Relaxed structures from a DFT study of C on Si's site next to a vacancy of N in Si3N4 (P63/m)

They can include metastable forms and reference structures, such as a clean host or a free molecule. Learned potentials proposed many of the starting structures, and made any amorphous part.

A periodic cell (CN191Si143, net moment 1 μB), relaxed in r2SCAN:
335
Lattice="7.6054 -13.173 5.8123 -7.6054 -13.173 -5.8123 15.2108 0 -5.8123" pbc="T T T"
Si 5.189 -12.013 -9.468
Si 9.808 -11.661 -9.452
N 6.589 -10.988 -9.518
N 10.003 -8.562 -9.46
N 10.394 -17.587 -9.443
Si 7.818 -15.855 -9.445
N 6.235 -15.144 -9.447
N 2.399 -13.376 -9.446
N 9.994 -13.385 -9.448
Si 11.205 -17.087 -7.992
N 3.81 -15.364 -7.994
N 8.626 -15.356 -7.993
N 11.409 -15.369 -7.992
Si 5.401 -14.684 -7.996
Si 2.426 -14.326 -7.993
Si 10.025 -14.332 -7.992
N 5.224 -12.956 -8.006
N 8.969 -11.209 -8.003
Si 7.386 -10.499 -8.033
N 7.595 -8.782 -8.019
Si 9.186 -8.105 -7.998
Si 11.678 -22.424 -6.56
N 6.585 -10.986 -6.557
N 10.072 -21.732 -6.549
N 6.192 -19.974 -6.533
N 13.846 -19.959 -6.54
Si 8.991 -18.608 -6.541
Si 6.015 -18.247 -6.538
Si 13.632 -18.239 -6.543
N 2.789 -17.574 -6.54
N 7.607 -17.569 -6.54
N 10.393 -17.586 -6.54
Si 7.817 -15.851 -6.54
Si 0.212 -15.84 -6.539
N -1.374 -15.133 -6.54
N 6.236 -15.135 -6.541
N 13.837 -15.131 -6.539
N -5.222 -13.393 -6.541
N 2.399 -13.374 -6.542
N 9.993 -13.38 -6.54
Si -2.458 -12.009 -6.545
Si 5.184 -12.009 -6.547
Si 12.784 -12.015 -6.536
Si 2.204 -11.651 -6.542
Si 9.806 -11.655 -6.543
N -1.045 -10.998 -6.541
N 3.796 -10.974 -6.543
N 11.399 -10.977 -6.541
N 14.196 -11.002 -6.532
Si 4.002 -9.257 -6.541
Si 11.61 -9.26 -6.541
N 2.41 -8.566 -6.541
N 10.023 -8.558 -6.542
N 6.197 -6.792 -6.542
N 13.801 -6.804 -6.539
Si 8.985 -5.432 -6.537
Si 13.621 -5.079 -6.537
N 10.391 -4.418 -6.535
N 13.839 -1.991 -6.539
Si 15.015 -23.691 -5.193
N 15.188 -21.967 -5.181
N 7.603 -21.96 -5.095
N 12.434 -21.933 -5.083
Si 9.205 -21.287 -5.098
Si 6.211 -20.923 -5.078
Si 13.825 -20.906 -5.096
N 9.019 -19.561 -5.09
N 5.181 -17.787 -5.088
N 12.787 -17.794 -5.091
Si 3.602 -17.072 -5.09
Si 11.201 -17.088 -5.088
N -3.8 -15.374 -5.087
N 3.812 -15.356 -5.091
N 8.626 -15.354 -5.086
N 11.409 -15.369 -5.085
N 1.021 -15.336 -5.088
Si -2.214 -14.684 -5.088
Si 5.403 -14.68 -5.087
Si 12.999 -14.689 -5.085
Si -5.185 -14.338 -5.086
Si 2.427 -14.321 -5.088
Si 10.026 -14.329 -5.086
N -2.418 -12.959 -5.091
N 5.222 -12.953 -5.086
N 12.811 -12.964 -5.083
N 1.364 -11.204 -5.089
N 8.973 -11.206 -5.085
Si -0.225 -10.505 -5.089
Si 7.389 -10.496 -5.086
Si 15.014 -10.505 -5.08
N -0.024 -8.788 -5.088
N 4.812 -8.755 -5.088
N 7.6 -8.78 -5.085
N 12.426 -8.766 -5.086
N 15.226 -8.788 -5.074
Si 1.573 -8.115 -5.087
Si 9.193 -8.105 -5.084
Si 13.837 -7.752 -5.084
Si 6.219 -7.74 -5.087
N 9.013 -6.38 -5.084
N 12.785 -4.625 -5.085
Si 11.202 -3.913 -5.086
N 11.414 -2.195 -5.087
Si 13.008 -1.522 -5.09
Si 9.816 -24.825 -3.632
N 6.569 -24.172 -3.64
N 11.408 -24.15 -3.637
Si 3.946 -22.421 -3.613
Si 11.614 -22.434 -3.638
N 2.335 -21.75 -3.596
N 10.026 -21.736 -3.636
N -1.362 -19.96 -3.63
N 6.189 -19.967 -3.631
N 13.809 -19.965 -3.637
Si 1.393 -18.578 -3.635
Si 8.988 -18.61 -3.636
Si 16.593 -18.603 -3.635
Si -1.578 -18.241 -3.627
Si 6.013 -18.241 -3.634
Si 13.624 -18.238 -3.637
N 2.792 -17.557 -3.639
N 7.607 -17.568 -3.635
N 10.392 -17.589 -3.635
N 15.214 -17.558 -3.633
N 17.997 -17.587 -3.635
N 0.006 -17.544 -3.637
Si 7.817 -15.85 -3.633
Si 0.212 -15.83 -3.634
Si 15.424 -15.84 -3.632
N -1.374 -15.125 -3.635
N 6.237 -15.134 -3.632
N 13.836 -15.14 -3.632
N 2.401 -13.372 -3.635
N 9.994 -13.38 -3.631
N 17.62 -13.37 -3.63
Si -2.433 -12.015 -3.633
Si 5.188 -12.008 -3.625
Si 12.79 -12.016 -3.63
Si 9.81 -11.654 -3.629
Si 2.209 -11.649 -3.635
Si 17.462 -11.641 -3.631
N -3.815 -10.976 -3.642
N -1.027 -11 -3.631
N 3.801 -10.974 -3.633
N 6.588 -10.985 -3.613
N 11.405 -10.977 -3.628
N 14.204 -11.007 -3.628
Si -3.618 -9.259 -3.644
Si 4.006 -9.257 -3.633
Si 11.616 -9.26 -3.628
N 2.415 -8.565 -3.634
N 10.028 -8.557 -3.628
N 17.684 -8.558 -3.619
N -1.424 -6.803 -3.639
N 6.199 -6.793 -3.631
N 13.806 -6.802 -3.63
Si 1.385 -5.443 -3.632
Si 8.99 -5.428 -3.632
Si 16.598 -5.437 -3.63
Si 6.018 -5.067 -3.632
Si 13.622 -5.076 -3.632
N 2.788 -4.421 -3.632
N 7.608 -4.387 -3.633
N 10.393 -4.408 -3.632
N 15.213 -4.399 -3.632
Si 7.817 -2.669 -3.633
N 6.232 -1.962 -3.632
N 8.967 -24.378 -2.182
Si 7.377 -23.676 -2.183
N 7.585 -21.959 -2.184
N 4.779 -21.919 -2.18
N 12.417 -21.93 -2.182
Si 1.397 -21.254 -2.181
Si 9.181 -21.286 -2.185
Si -1.16 -20.939 -2.178
Si 6.199 -20.919 -2.181
Si 13.821 -20.913 -2.185
N 9.011 -19.56 -2.183
N 16.618 -19.553 -2.18
N 1.449 -19.503 -2.181
N -2.419 -17.785 -2.18
N 5.179 -17.785 -2.181
N 12.786 -17.791 -2.183
Si 3.599 -17.072 -2.18
Si 11.198 -17.089 -2.181
Si 18.801 -17.1 -2.178
N 3.812 -15.355 -2.18
N 8.627 -15.356 -2.18
N 11.408 -15.371 -2.179
N 19.008 -15.388 -2.177
N 1.02 -15.331 -2.18
N 16.231 -15.339 -2.179
Si -2.213 -14.686 -2.18
Si 5.404 -14.681 -2.176
Si 12.999 -14.692 -2.179
Si 2.428 -14.319 -2.18
Si 10.026 -14.331 -2.179
Si 17.641 -14.325 -2.178
N -2.404 -12.962 -2.179
N 5.229 -12.953 -2.166
N 12.811 -12.967 -2.178
N 1.375 -11.203 -2.178
N 8.975 -11.207 -2.168
N 16.62 -11.19 -2.178
Si -0.213 -10.505 -2.178
Si 15.021 -10.506 -2.179
N -2.801 -8.762 -2.19
N -0.006 -8.788 -2.177
N 4.818 -8.758 -2.18
N 7.602 -8.78 -2.152
N 12.423 -8.763 -2.17
N 15.226 -8.787 -2.178
Si 1.587 -8.115 -2.175
Si 9.193 -8.102 -2.172
Si 16.823 -8.112 -2.179
Si -1.391 -7.75 -2.184
Si 13.836 -7.75 -2.175
Si 6.222 -7.74 -2.176
N 1.412 -6.39 -2.178
N 9.019 -6.377 -2.178
N 16.624 -6.387 -2.179
N 5.183 -4.621 -2.177
N 12.786 -4.621 -2.18
Si 3.596 -3.92 -2.178
Si 11.204 -3.908 -2.181
N 3.804 -2.203 -2.18
N 8.627 -2.171 -2.181
Si 5.392 -1.515 -2.18
Si 7.393 -10.497 -2.139
N -0.896 -24.294 -0.907
N 3.749 -24.148 -0.76
N 2.33 -21.751 -0.765
Si 20.429 -12.044 -0.768
Si 2.163 -24.845 -0.741
Si 3.94 -22.422 -0.75
N 6.183 -19.967 -0.73
Si 1.391 -18.58 -0.726
Si 8.986 -18.611 -0.728
Si 6.011 -18.242 -0.728
Si 13.621 -18.239 -0.728
N 2.791 -17.559 -0.722
N 7.605 -17.57 -0.728
N 10.391 -17.592 -0.727
N 15.212 -17.56 -0.727
N 0.006 -17.545 -0.722
Si 7.817 -15.854 -0.727
Si 0.213 -15.831 -0.726
Si 15.422 -15.842 -0.727
N 6.237 -15.141 -0.725
N 13.836 -15.137 -0.724
N 2.404 -13.373 -0.725
N 9.996 -13.384 -0.724
N 17.618 -13.372 -0.725
Si 5.197 -12.011 -0.704
Si 12.789 -12.016 -0.727
Si 9.816 -11.659 -0.719
Si 2.22 -11.65 -0.727
Si 17.457 -11.643 -0.724
N 3.812 -10.976 -0.722
N 6.596 -10.986 -0.653
N 11.406 -10.976 -0.718
N 14.201 -11.006 -0.731
N 19.064 -10.974 -0.733
Si 4.019 -9.261 -0.722
Si 11.604 -9.258 -0.716
N 2.433 -8.562 -0.723
N 10.013 -8.56 -0.712
N 6.208 -6.794 -0.722
Si 1.388 -5.443 -0.723
Si 8.994 -5.424 -0.726
Si 6.022 -5.067 -0.723
N 0.004 -4.407 -0.724
N 2.789 -4.42 -0.725
N 7.61 -4.385 -0.727
Si 0.214 -2.692 -0.725
N 1.372 -24.389 0.718
N 4.769 -21.924 0.702
Si 1.566 -21.275 0.707
Si 6.194 -20.923 0.717
N 9.012 -19.562 0.725
N 1.411 -19.548 0.722
N 5.18 -17.789 0.727
N 12.786 -17.792 0.727
Si 3.6 -17.075 0.73
Si 11.199 -17.091 0.726
N 3.811 -15.359 0.732
N 8.627 -15.362 0.727
N 11.409 -15.374 0.727
N 1.022 -15.335 0.729
N 16.233 -15.344 0.725
Si 5.406 -14.69 0.732
Si 12.997 -14.688 0.728
Si 2.429 -14.319 0.73
Si 10.025 -14.337 0.727
Si 17.638 -14.325 0.725
N 5.236 -12.962 0.746
N 12.799 -12.962 0.728
N 20.44 -12.965 0.707
N 1.397 -11.195 0.733
N 8.984 -11.213 0.734
N 16.598 -11.197 0.723
Si 15.003 -10.505 0.724
N 4.836 -8.761 0.726
Si 1.613 -8.115 0.74
Si 9.179 -8.099 0.744
Si 6.226 -7.733 0.737
N 1.42 -6.39 0.732
N 9.022 -6.372 0.728
N 5.184 -4.624 0.731
Si 3.599 -3.919 0.728
N 1.021 -2.189 0.727
Si 7.416 -10.516 0.833
N 7.59 -8.792 0.821
N 12.388 -8.752 0.75
Si 6.013 -18.25 2.178
N 7.607 -17.579 2.181
Si 7.82 -15.864 2.179
N 6.235 -15.162 2.18
N 9.989 -13.392 2.182
Si 5.222 -12.043 2.221
Si 12.759 -12.009 2.181
Si 9.773 -11.671 2.194
N 3.857 -10.973 2.188
N 11.36 -10.975 2.211
Si 4.078 -9.251 2.203
N 6.713 -11.119 2.359
N 5.179 -17.799 3.634
N 8.627 -15.368 3.633
Si 5.391 -14.732 3.633
Si 10.024 -14.343 3.633
N 5.179 -13.021 3.632
N 12.794 -12.964 3.63
N 8.837 -11.261 3.633
C 7.414 -10.941 3.633
N 4.964 -8.774 3.635
